Tetragonal Sr2LaCP from first principles

This crystal was derived from Ca2LaCP (P4mm; itself a randomly generated crystal) by replacing Ca by Sr.

The geometry is from PBEsol (VASP, 520 eV cutoff) under symmetry constraints. Values from the machine-learned potential PET-OMat-S, r2SCAN (our DFT code) and PBE (our DFT code) follow a separate relaxation.

Computing times, on virtual CPUs of a shared Intel Xeon (Granite Rapids) server
Method | k-points | One run
PBEsol (VASP) | 8×8×6 | not given
PBE (our DFT code) | 8×8×6 | 26 s on 1 CPU
r2SCAN (our DFT code) | 8×8×6 | 94 s on 1 CPU
PET-OMat-S | n/a | under 1 s on 1 CPU
One run is the wall time to compute the 5-atom cell from scratch, at fixed geometry with those k-points, plus any analysis of its bands, orbitals and charges, which differs between methods.

A machine-learned potential finds that this structure, once disturbed, distorts and gains at least 160 meV per atom. The density of states is a broadened average over interpolated bands, and can be 20% or more from the value at the Fermi level itself. The formation energy's elemental references include diamond-cubic C and orthorhombic P.

The crystal is tetragonal (P4mm). Its primitive cell in POSCAR format:
Sr2LaCP
1.0
4.841 0 0
0 4.841 0
0 0 5.9146
C P Sr La
1 1 2 1
Direct
0.5 0.5 0.5988
0 0 0.1004
0.5 0 0.4488
0 0.5 0.4488
0.5 0.5 0.9683

At 0 K, PET-OMat-S finds it unstable, with imaginary vibration in a supercell of 40 atoms (down to 40i cm⁻¹).

Formation energy (eV/atom): PBEsol gives −0.237, PET-OMat-S gives −0.274, r2SCAN gives −0.438, PBE gives −0.283
Volume per atom (Å³): PBEsol gives 27.72, PET-OMat-S gives 29.25, r2SCAN gives 29.03, PBE gives 29.15
Bulk modulus (GPa): PET-OMat-S gives 33
Density of states at E_F (states/eV per atom): PBEsol gives 0.12, r2SCAN gives 0.05, PBE gives 0.09

It has no band gap in PBEsol.